Relaxed structures from a DFT study of these cases:
- an O vacancy with added N near the interface of amorphous HfO2 on amorphous InGa3Zn2O8
- an O vacancy near the interface of amorphous HfO2 on amorphous InGa3Zn2O8

They can include metastable forms and reference structures, such as a clean host or a free molecule. Learned potentials proposed many of the starting structures, and made any amorphous part.

A periodic cell (Ga30Hf40In10NO159Zn20, charge +2, net moment 1 μB), relaxed in r2SCAN:
260
Lattice="11 0 0 0 11 0 0 0 25.96" pbc="T T T"
Ga 0.899 4.862 0.236
O 1.372 1.208 0.284
O 5.831 8.829 0.313
O 4.304 0.085 0.418
Ga 1.627 9.181 0.534
O 0.586 7.691 0.625
O 4.446 5.767 0.712
O 10.107 5.552 0.809
O 3.321 8.454 0.836
Zn 4.726 1.928 0.959
In 9.59 2.892 1.282
O 7.795 9.716 1.506
Zn 7.293 0.709 1.726
Zn 7.012 7.885 1.747
O 1.758 5.456 1.777
O 7.199 5.91 1.786
Ga 4.617 9.716 1.794
In 9.814 9.81 1.885
O 0.902 10.254 1.877
O 6.23 2.639 2.018
Ga 1.483 1.306 2.108
Zn 5.717 4.623 2.053
O 9.235 1.003 2.169
O 3.226 2.08 2.24
Ga 0.335 6.813 2.337
O 0.503 2.942 2.364
In 3.373 6.791 2.464
O 9.509 7.638 2.508
Zn 2.754 3.878 2.71
O 8.696 3.791 2.846
Ga 8.851 5.64 2.761
O 5.148 8.023 2.844
O 5.801 0.031 2.871
O 1.625 7.902 3.082
O 3.38 10.195 3.16
O 4.295 4.977 3.369
O 10.62 5.628 3.583
Ga 1.636 9.703 3.643
Zn 4.084 0.946 3.677
Zn 7.299 2.764 3.677
Ga 0.318 4.001 3.927
O 1.181 0.7 3.966
O 10.005 9.841 4.029
In 10.053 0.892 4.435
O 8.146 6.16 4.433
Ga 6.738 10.624 4.404
O 2.034 4.165 4.572
In 9.015 8.062 4.577
Ga 5.379 7.86 4.677
O 7.029 8.858 4.654
O 7.958 1.042 4.829
O 3.347 6.907 4.845
O 10.36 2.914 5.05
O 6.449 3.601 5.125
Ga 3.553 5.089 5.181
O 3.694 1.812 5.287
O 1.621 9.36 5.499
Ga 7.131 5.2 5.587
O 5.745 6.394 5.706
O 5.88 0.21 5.917
In 1.862 1.221 6.004
Ga 2.708 8.043 6.121
Zn 4.966 2.857 6.229
O 4.527 8.702 6.292
O 10.819 0.361 6.509
O 9.783 7.927 6.483
Ga 7.435 1.104 6.717
Zn 0.029 9.376 6.651
Ga 10.454 3.394 6.824
O 4.029 4.5 6.87
Ga 4.721 10.393 7.067
O 1.065 2.649 7.324
O 7.911 5.198 7.279
O 10.529 5.151 7.269
Zn 5.626 7.271 7.394
O 3.007 10.991 7.38
O 9.071 2.319 7.532
O 6.3 2.298 7.556
Ga 9.121 6.614 7.598
O 2.005 7.462 7.707
O 8.323 10.755 7.708
Ga 9.925 0.637 8.177
O 7.391 7.666 8.169
Zn 0.92 5.887 8.27
O 0.385 9.855 8.638
O 5.777 10.412 8.556
In 7.674 3.598 8.66
Ga 4.199 4.663 8.796
Ga 7.44 9.435 8.802
O 4.54 6.657 8.869
Ga 2.198 10.339 8.904
Zn 1.782 2.654 9.025
Zn 5.474 1.498 9.166
O 3.783 2.853 9.15
O 10.199 6.904 9.19
Ga 2.845 7.393 9.44
O 6.006 4.62 9.601
O 2.366 5.47 9.591
O 3.464 9.173 9.563
O 1.964 0.774 9.983
O 9.906 1.025 10.011
Ga 10.708 8.702 9.976
O 7.172 2.05 10.075
O 8.937 9.355 10.081
In 6.326 6.652 10.159
O 8.863 4.165 10.427
O 6.422 8.845 10.444
O 1.325 7.855 10.578
Ga 9.555 5.877 10.656
Ga 4.856 9.874 10.669
O 4.861 0.691 10.784
O 1.129 3.152 10.752
Ga 8.311 0.94 10.995
Zn 0.476 0.461 11.118
O 8.152 6.879 11.15
In 3.34 1.994 11.196
Ga 1.847 4.805 11.407
Zn 7.216 3.484 11.525
Ga 7.95 8.825 11.64
O 3.555 4.028 11.679
O 10.965 5.333 11.685
O 5.087 6.688 11.85
O 0.075 9.62 11.843
In 10.263 3.16 11.999
O 7.71 10.693 12.201
O 4.492 9.346 12.374
O 8.351 2.116 12.492
Ga 4.753 5.066 12.505
Ga 1.137 8.064 12.47
O 10.988 1.311 12.806
O 2.112 6.347 12.802
O 2.842 0.965 12.936
O 6.274 4.157 12.984
Zn 5.693 8.059 13.168
O 1.296 3.753 13.306
O 7.585 8.268 13.332
O 10.597 7.423 13.399
Zn 10.389 10.434 13.454
Zn 3.466 10.238 13.61
O 9.713 4.199 13.837
Hf 0.246 5.531 13.853
Hf 7.437 0.818 14.067
Hf 1.565 1.971 14.068
O 2.107 8.634 14.055
O 4.314 5.242 14.363
Zn 8.934 7.507 14.452
O 5.748 2.044 14.69
Hf 3.186 6.922 14.672
O 8.948 10.702 14.731
Hf 5.765 4.03 15.02
O 4.922 7.947 14.957
O 0.559 10.83 15.047
O 8.473 2.162 15.347
O 1.678 5.654 15.334
O 6.133 10.624 15.251
O 3.042 2.445 15.484
O 3.345 10.564 15.522
O 10.098 5.963 15.63
O 0.403 2.237 15.728
O 7.341 5.069 15.652
Hf 9.164 4.105 15.83
Hf 9.96 0.89 16.093
Hf 4.611 1.004 16.072
O 7.958 7.951 16.059
Hf 1.601 9.478 16.105
Hf 6.158 8.867 16.386
O 2.702 7.644 16.588
O 0.027 8.142 16.644
Hf 0.731 6.237 17.026
Hf 1.839 3.003 17.127
O 5.433 3.955 17.051
O 10.964 4.106 17.079
O 5.491 7.15 17.532
O 10.137 10.415 17.477
O 5.936 1.168 17.603
Hf 9.153 8.559 17.594
O 8.466 4.3 17.804
Hf 6.805 5.572 17.783
O 7.514 9.737 17.849
O 9.524 1.842 17.903
O 3.509 1.874 17.874
O 2.194 10.059 17.883
O 2.204 4.837 17.982
O 4.968 9.655 17.963
Hf 3.685 8.053 18.414
O 1.062 1.782 18.535
O 8.228 6.909 18.578
Hf 5.281 2.79 18.782
O 10.788 5.76 18.844
Hf 10.077 3.649 18.915
O 1.659 7.511 18.985
Hf 6.398 10.881 19.203
Hf 10.026 0.395 19.255
Hf 2.666 0.496 19.268
O 10.136 8.493 19.44
O 6.178 4.677 19.49
O 3.843 6.399 19.645
O 6.935 2.059 19.765
Hf 1.77 5.608 19.883
O 4.631 0.887 19.994
O 3.236 9.389 20.115
O 0.772 10.809 20.132
Hf 9.481 6.636 20.172
O 8.338 10.753 20.157
O 0.755 3.861 20.281
O 4.173 3.408 20.407
O 9.812 2.083 20.479
O 8.991 4.643 20.48
Hf 0.982 8.796 20.504
O 6.155 9.636 20.918
O 2.369 1.558 21.122
Hf 7.581 3.318 21.175
Hf 4.689 5.266 21.157
O 0.346 6.773 21.231
Hf 0.557 2.245 21.489
O 8.229 7.54 21.496
O 2.62 5.573 21.723
Hf 4.369 9.053 21.849
O 10.303 9.504 21.826
Hf 8.142 9.55 21.82
Hf 4.194 1.97 21.98
O 6.626 4.914 22.015
O 5.202 7.133 22.014
O 2.209 8.459 22.184
O 6.216 2.167 22.436
O 4.286 10.939 22.586
O 4.241 3.987 22.899
Hf 7.024 6.689 22.948
O 8.56 3.003 22.98
Hf 1.563 6.735 23.039
O 0.428 3.465 23.051
O 0.432 0.908 23.236
O 7.002 8.666 23.487
O 8.714 10.491 23.55
Hf 10.733 10.049 23.71
O 0.071 8.02 23.809
O 3.181 1.686 23.917
O 8.803 5.954 23.853
O 4.224 8.907 23.99
Hf 9.773 4.208 24.053
Hf 6.972 2.441 24.321
O 3.112 6.412 24.354
O 0.371 5.656 24.515
Hf 3.569 10.748 24.536
Hf 1.348 2.186 24.621
O 5.899 6.035 24.6
O 6.453 0.386 24.711
Hf 4.09 4.571 24.78
O 1.721 9.983 24.821
Hf 10.06 7.211 25.349
Hf 7.679 9.534 25.26
O 5.371 3.075 25.351
O 2.346 3.868 25.443
Hf 4.574 7.497 25.382
O 8.195 3.728 25.46
N 7.449 0.794 25.579
O 10.769 3.246 25.58
O 9.814 9.478 25.592
O 8.103 7.55 25.747
Zn 7.465 5.573 25.834

A periodic cell (Ga30Hf40In10NO159Zn20, charge +1, net moment 2 μB), relaxed in r2SCAN:
260
Lattice="11 0 0 0 11 0 0 0 25.96" pbc="T T T"
O 6.29 8.374 0.079
Ga 0.875 4.871 0.158
O 0.696 1.375 0.434
Ga 1.797 9.347 0.571
O 4.308 10.99 0.646
O 4.529 5.746 0.744
O 0.434 8.119 0.859
O 3.443 8.456 0.904
Zn 4.753 1.899 0.964
O 10.241 5.861 0.98
In 9.876 2.497 1.237
O 7.73 10.219 1.154
O 1.823 5.524 1.649
Zn 7.256 0.937 1.743
O 7.195 5.783 1.697
Zn 7.005 7.827 1.815
In 9.778 9.834 1.823
O 1.071 10.378 1.956
O 6.291 2.6 2.112
Zn 5.713 4.554 2.118
Ga 4.513 9.775 2.081
Ga 1.467 1.281 2.179
O 3.208 2.038 2.207
Ga 0.526 6.784 2.263
O 8.894 7.889 2.313
O 9.39 0.859 2.537
O 0.649 3.05 2.462
Ga 8.904 5.605 2.54
In 3.481 6.758 2.46
O 8.957 3.735 2.664
Zn 2.625 3.848 2.732
O 5.241 8.075 2.863
O 5.804 0.054 2.986
O 1.744 7.86 3.129
O 4.246 4.894 3.38
O 3.373 10.163 3.48
O 10.586 5.859 3.576
Zn 4.083 0.996 3.741
Zn 7.632 2.828 3.709
Ga 1.523 9.654 3.742
Ga 0.161 4.119 3.944
O 10.335 9.615 3.975
O 1.209 0.747 4.09
O 8.149 6.08 4.262
In 10.117 0.777 4.545
In 9.056 7.965 4.492
Ga 6.755 10.656 4.494
O 1.901 4.342 4.582
Ga 5.442 7.889 4.732
O 7.096 8.893 4.718
O 8.027 0.996 4.947
O 3.494 6.917 4.87
O 10.256 2.973 5.062
O 6.572 3.588 5.061
Ga 3.49 5.069 5.186
O 3.687 2.005 5.263
Ga 7.217 5.2 5.543
O 1.634 9.308 5.596
O 5.893 6.436 5.726
O 5.864 0.259 5.981
In 1.927 1.251 6.041
Ga 2.774 8.022 6.143
Zn 5.072 2.908 6.186
O 4.584 8.694 6.359
O 9.745 7.897 6.451
O 10.836 0.319 6.563
Zn 0.033 9.301 6.696
Ga 7.465 1.105 6.791
Ga 10.452 3.397 6.836
O 4.089 4.536 6.854
Ga 4.754 10.379 7.13
O 1.071 2.656 7.326
O 10.546 5.149 7.306
O 7.955 5.182 7.254
O 3.044 0.017 7.402
Zn 5.671 7.224 7.429
O 6.327 2.336 7.57
O 9.1 2.302 7.583
Ga 9.128 6.617 7.623
O 2.045 7.431 7.718
O 8.334 10.741 7.769
Ga 9.945 0.613 8.221
O 7.421 7.64 8.23
Zn 0.938 5.881 8.295
O 5.806 10.418 8.616
In 7.703 3.612 8.677
O 0.396 9.83 8.662
Ga 4.212 4.665 8.794
O 4.557 6.653 8.893
Ga 7.46 9.414 8.855
Ga 2.207 10.337 8.908
Zn 1.782 2.66 9.034
O 3.784 2.862 9.147
Zn 5.474 1.541 9.182
O 10.213 6.911 9.211
Ga 2.866 7.392 9.457
O 6.022 4.62 9.593
O 2.382 5.463 9.604
O 3.483 9.18 9.562
O 1.96 0.776 9.978
O 9.923 1.007 10.048
Ga 10.725 8.698 10.02
O 7.189 2.046 10.077
O 8.95 9.339 10.128
In 6.335 6.638 10.199
O 8.873 4.166 10.439
O 6.43 8.827 10.479
O 1.355 7.85 10.596
Ga 9.567 5.877 10.677
Ga 4.878 9.889 10.68
O 4.858 0.71 10.789
O 1.139 3.144 10.766
Ga 8.311 0.924 11.008
Zn 0.504 0.454 11.156
In 3.329 1.996 11.212
O 8.161 6.863 11.188
Ga 1.853 4.806 11.42
Zn 7.221 3.468 11.544
O 3.554 4.025 11.684
O 10.985 5.331 11.684
Ga 7.957 8.805 11.686
O 0.09 9.609 11.85
O 5.077 6.692 11.867
In 10.269 3.143 12.005
O 7.687 10.677 12.204
O 4.515 9.37 12.388
O 8.347 2.099 12.495
Ga 4.742 5.068 12.521
Ga 1.146 8.048 12.489
O 10.976 1.295 12.828
O 2.114 6.33 12.816
O 2.811 0.938 12.926
O 6.248 4.135 12.976
Zn 5.691 8.063 13.192
O 1.291 3.736 13.327
O 10.592 7.419 13.397
O 7.592 8.247 13.379
Zn 10.36 10.401 13.458
Zn 3.452 10.219 13.631
O 9.707 4.198 13.797
Hf 0.243 5.529 13.861
Hf 7.407 0.803 14.071
Hf 1.563 1.956 14.086
O 2.109 8.62 14.058
O 4.291 5.238 14.366
Zn 8.925 7.465 14.524
O 5.723 2.022 14.683
Hf 3.176 6.92 14.7
O 8.908 10.67 14.724
Hf 5.726 4.011 15.034
O 4.913 7.94 14.968
O 0.507 10.765 15.047
O 8.465 2.136 15.322
O 6.11 10.61 15.262
O 1.655 5.669 15.358
O 3.041 2.46 15.479
O 3.287 10.577 15.527
O 7.31 5.063 15.596
O 10.061 5.959 15.603
O 0.416 2.166 15.756
Hf 9.117 4.093 15.786
Hf 9.932 0.84 16.09
Hf 4.588 0.989 16.083
O 7.946 7.89 16.143
Hf 1.558 9.453 16.14
Hf 6.158 8.854 16.413
O 2.696 7.663 16.599
O 10.988 8.107 16.703
O 5.394 3.932 17.027
O 10.948 4.114 17.027
Hf 1.823 2.989 17.131
Hf 0.678 6.205 17.066
O 5.475 7.161 17.544
O 10.093 10.377 17.492
O 5.912 1.185 17.598
O 8.437 4.258 17.709
Hf 9.124 8.486 17.726
Hf 6.84 5.601 17.797
O 9.505 1.824 17.869
O 3.467 1.858 17.87
O 4.932 9.682 17.935
O 7.477 9.69 17.896
O 2.12 10.097 17.89
O 2.171 4.814 18.009
Hf 3.685 8.052 18.422
O 1.018 1.806 18.567
O 8.234 6.832 18.665
Hf 5.242 2.823 18.783
Hf 10.06 3.635 18.87
O 10.755 5.751 18.898
O 1.652 7.496 18.981
Hf 10.035 0.408 19.24
Hf 6.372 10.916 19.192
Hf 2.627 0.5 19.295
O 6.086 4.722 19.431
O 10.129 8.426 19.536
O 3.831 6.424 19.659
O 6.89 2.064 19.756
Hf 1.772 5.601 19.913
O 4.58 0.924 19.986
O 3.229 9.394 20.089
O 8.33 10.787 20.111
O 8.854 4.527 20.238
O 0.737 10.776 20.168
O 0.703 3.896 20.345
O 9.81 2.079 20.449
O 4.125 3.44 20.4
Hf 9.462 6.499 20.422
Hf 0.97 8.759 20.487
O 6.107 9.733 20.923
O 2.301 1.587 21.136
Hf 7.604 3.258 21.198
Hf 4.722 5.305 21.163
O 0.4 6.796 21.266
O 8.03 7.665 21.295
Hf 0.5 2.285 21.531
O 2.646 5.594 21.749
Hf 8.065 9.608 21.776
Hf 4.347 9.034 21.854
O 10.215 9.464 21.929
Hf 4.142 1.99 21.954
O 6.619 4.874 21.976
O 5.268 7.16 22.002
O 2.262 8.449 22.166
O 6.174 2.128 22.414
O 9.132 5.701 22.462
O 4.197 10.953 22.521
O 8.647 2.813 22.89
O 4.219 3.951 22.886
Hf 7.222 6.634 22.913
O 0.427 3.466 23.135
Hf 1.608 6.769 23.065
O 0.377 0.928 23.259
O 7.143 8.657 23.459
O 8.6 10.765 23.483
Hf 10.612 10.133 23.722
Hf 9.626 4.355 23.86
O 3.128 1.705 24.008
O 0.305 8.204 23.977
O 4.299 8.927 24.027
Hf 6.99 2.207 24.261
O 3.084 6.371 24.418
O 0.289 5.798 24.516
O 5.775 5.955 24.457
Hf 3.874 10.857 24.553
O 6.087 0.341 24.669
Hf 1.246 2.18 24.672
O 8.449 6.539 24.726
Hf 4.116 4.489 24.755
O 7.971 3.883 25.018
O 1.913 10.283 24.968
Hf 7.43 9.886 25.072
O 5.383 2.991 25.371
Hf 10.149 7.349 25.393
Hf 4.623 7.448 25.354
O 10.663 3.522 25.549
O 2.322 3.828 25.451
O 9.528 9.387 25.457
Zn 7.174 5.439 25.791
N 8.316 1.534 25.934

A periodic cell (Ga30Hf40In10NO159Zn20, net moment 1 μB), relaxed in r2SCAN:
260
Lattice="11 0 0 0 11 0 0 0 25.96" pbc="T T T"
N 8.127 1.435 0.045
O 6.249 8.336 0.019
O 0.63 1.355 0.423
Ga 0.855 4.511 0.627
Ga 1.806 9.355 0.556
O 4.332 0 0.664
O 4.514 5.728 0.757
O 0.416 8.153 0.893
O 3.442 8.452 0.909
Zn 4.781 1.911 0.976
O 10.378 5.79 0.974
In 9.702 2.402 1.117
O 7.742 9.952 1.238
Zn 7.225 0.815 1.674
O 7.207 5.847 1.692
O 1.901 5.547 1.801
Zn 7.086 7.939 1.767
In 9.826 9.764 1.799
O 1.127 10.394 1.957
Ga 1.438 1.313 2.123
Zn 5.704 4.61 2.074
Ga 4.513 9.778 2.082
O 3.177 2.042 2.196
O 6.103 2.688 2.231
O 0.655 3.223 2.269
Ga 0.553 6.819 2.288
O 9.002 7.76 2.345
O 9.439 0.793 2.495
In 3.508 6.79 2.495
O 8.927 3.729 2.588
Ga 8.902 5.62 2.554
Zn 2.791 3.821 2.852
O 5.261 8.098 2.867
O 5.844 0.058 2.965
O 1.76 7.899 3.162
O 4.309 4.96 3.46
O 3.409 10.191 3.507
Zn 7.522 2.895 3.602
O 10.607 5.864 3.585
Zn 4.135 1.032 3.701
Ga 1.551 9.69 3.73
Ga 0.221 4.144 3.895
O 1.197 0.848 4.038
O 10.37 9.611 3.979
O 8.18 6.054 4.305
In 10.116 0.787 4.502
In 9.099 7.944 4.495
Ga 6.798 10.659 4.473
O 1.94 4.301 4.616
Ga 5.479 7.907 4.727
O 7.137 8.894 4.712
O 8.055 0.992 4.931
O 3.48 6.952 4.902
O 10.319 2.989 5.003
O 6.654 3.549 5.146
O 3.711 2.015 5.242
Ga 3.507 5.119 5.225
Ga 7.223 5.2 5.571
O 1.664 9.396 5.603
O 5.89 6.441 5.727
O 5.887 0.276 5.951
In 1.936 1.284 6.004
Ga 2.784 8.088 6.145
Zn 5.082 2.92 6.179
O 4.609 8.725 6.356
O 10.841 0.353 6.543
O 9.769 7.92 6.46
Zn 0.037 9.345 6.67
Ga 7.478 1.15 6.752
Ga 10.472 3.423 6.781
O 4.101 4.544 6.876
Ga 4.771 10.421 7.107
O 1.077 2.673 7.314
O 7.949 5.218 7.292
O 10.554 5.171 7.276
O 3.065 0.065 7.396
Zn 5.673 7.253 7.425
O 9.109 2.343 7.546
O 6.324 2.337 7.581
Ga 9.134 6.643 7.623
O 2.053 7.462 7.71
O 8.333 10.784 7.762
Ga 9.946 0.656 8.195
O 7.426 7.677 8.213
Zn 0.946 5.903 8.267
O 0.411 9.847 8.649
O 5.805 10.437 8.608
In 7.706 3.621 8.675
Ga 4.216 4.677 8.805
Ga 7.463 9.448 8.839
O 4.561 6.674 8.892
Ga 2.218 10.365 8.889
Zn 1.781 2.674 9.024
Zn 5.481 1.543 9.181
O 3.782 2.874 9.156
O 10.222 6.921 9.206
Ga 2.867 7.413 9.45
O 6.021 4.633 9.602
O 2.382 5.481 9.592
O 3.482 9.202 9.561
O 1.962 0.793 9.974
O 9.929 1.028 10.03
Ga 10.733 8.717 10.004
O 7.197 2.057 10.075
O 8.954 9.356 10.113
In 6.336 6.656 10.19
O 8.876 4.173 10.439
O 6.432 8.844 10.468
O 1.357 7.861 10.592
Ga 9.57 5.884 10.667
Ga 4.879 9.903 10.678
O 4.862 0.724 10.793
O 1.136 3.162 10.758
Ga 8.321 0.933 11
Zn 0.504 0.46 11.145
In 3.33 2.011 11.209
O 8.165 6.877 11.168
Ga 1.85 4.826 11.409
Zn 7.224 3.473 11.545
O 3.546 4.044 11.679
O 10.983 5.343 11.681
Ga 7.96 8.816 11.671
O 0.085 9.615 11.839
O 5.085 6.703 11.864
In 10.274 3.147 12.004
O 7.691 10.685 12.192
O 4.521 9.386 12.388
O 8.353 2.102 12.49
Ga 4.743 5.079 12.516
Ga 1.14 8.053 12.485
O 10.983 1.296 12.821
O 2.106 6.334 12.81
O 2.814 0.948 12.921
O 6.232 4.122 12.971
Zn 5.694 8.075 13.194
O 1.281 3.737 13.331
O 10.588 7.428 13.399
O 7.597 8.252 13.362
Zn 10.355 10.405 13.45
Zn 3.451 10.224 13.635
O 9.697 4.201 13.787
Hf 0.232 5.532 13.861
O 2.109 8.624 14.047
Hf 7.399 0.799 14.068
Hf 1.569 1.961 14.089
O 4.278 5.242 14.356
Zn 8.92 7.479 14.526
O 5.715 2.01 14.68
Hf 3.166 6.923 14.7
O 8.898 10.664 14.715
Hf 5.695 3.998 15.035
O 4.904 7.942 14.96
O 0.49 10.744 15.042
O 8.463 2.128 15.313
O 6.106 10.603 15.261
O 1.638 5.677 15.355
O 3.042 2.468 15.482
O 3.272 10.584 15.528
O 7.281 5.053 15.581
O 10.041 5.954 15.597
O 0.424 2.136 15.76
Hf 9.092 4.093 15.779
Hf 9.924 0.827 16.09
Hf 4.586 0.983 16.096
O 7.928 7.888 16.136
Hf 1.541 9.442 16.144
Hf 6.139 8.849 16.424
O 2.687 7.664 16.594
O 10.972 8.092 16.701
O 5.372 3.899 17.017
O 10.925 4.095 17.016
Hf 1.81 2.967 17.145
Hf 0.656 6.188 17.072
O 5.45 7.153 17.536
O 10.073 10.36 17.486
O 5.913 1.171 17.605
O 8.408 4.24 17.692
Hf 9.104 8.468 17.731
Hf 6.812 5.591 17.795
O 3.458 1.838 17.875
O 9.488 1.805 17.864
O 4.91 9.676 17.93
O 7.458 9.67 17.909
O 2.095 10.088 17.887
O 2.146 4.8 18.007
Hf 3.657 8.045 18.431
O 1.006 1.776 18.566
O 8.205 6.813 18.657
Hf 5.238 2.806 18.796
Hf 10.029 3.615 18.87
O 10.718 5.729 18.89
O 1.62 7.48 18.974
Hf 10.021 0.389 19.239
Hf 6.363 10.904 19.217
Hf 2.627 0.474 19.31
O 6.035 4.729 19.407
O 10.093 8.405 19.537
O 3.801 6.422 19.663
O 6.882 2.055 19.777
Hf 1.737 5.586 19.919
O 4.582 0.904 19.981
O 3.213 9.396 20.078
O 8.324 10.766 20.124
O 8.812 4.494 20.222
O 0.713 10.758 20.183
O 0.678 3.87 20.331
O 9.8 2.056 20.442
O 4.126 3.412 20.414
Hf 9.421 6.462 20.43
Hf 0.932 8.734 20.503
O 6.091 9.708 20.928
O 2.307 1.567 21.127
Hf 4.691 5.288 21.17
Hf 7.594 3.223 21.253
O 0.364 6.755 21.26
O 7.995 7.628 21.293
Hf 0.5 2.242 21.521
O 2.619 5.551 21.737
Hf 8.052 9.57 21.786
Hf 4.312 9.006 21.864
O 10.226 9.369 21.948
Hf 4.15 1.982 21.981
O 6.579 4.843 21.966
O 5.24 7.136 22.014
O 2.246 8.394 22.121
O 6.167 2.098 22.447
O 9.053 5.644 22.443
O 4.169 10.931 22.512
O 8.655 2.763 22.909
O 4.184 3.939 22.901
Hf 7.2 6.598 22.93
O 0.45 3.409 23.126
Hf 1.583 6.709 23.081
O 0.38 0.883 23.242
O 7.129 8.628 23.456
O 8.61 10.708 23.462
Hf 10.623 10.09 23.729
Hf 9.655 4.343 23.865
O 3.141 1.708 24.009
O 4.237 8.899 24.023
O 0.44 8.223 24.058
Hf 7.04 2.16 24.324
O 0.179 5.776 24.329
O 3.07 6.309 24.411
O 5.764 5.913 24.467
O 6.079 0.248 24.63
Hf 3.92 10.85 24.552
Hf 1.242 2.14 24.66
O 8.467 6.566 24.74
Hf 4.076 4.436 24.786
O 7.988 3.886 25.026
O 1.939 10.343 24.994
Hf 7.456 9.832 25.085
Hf 4.594 7.409 25.345
O 5.386 2.967 25.365
Hf 10.233 7.254 25.374
O 9.552 9.341 25.431
O 10.653 3.484 25.537
O 2.298 3.765 25.569
Zn 7.19 5.445 25.794
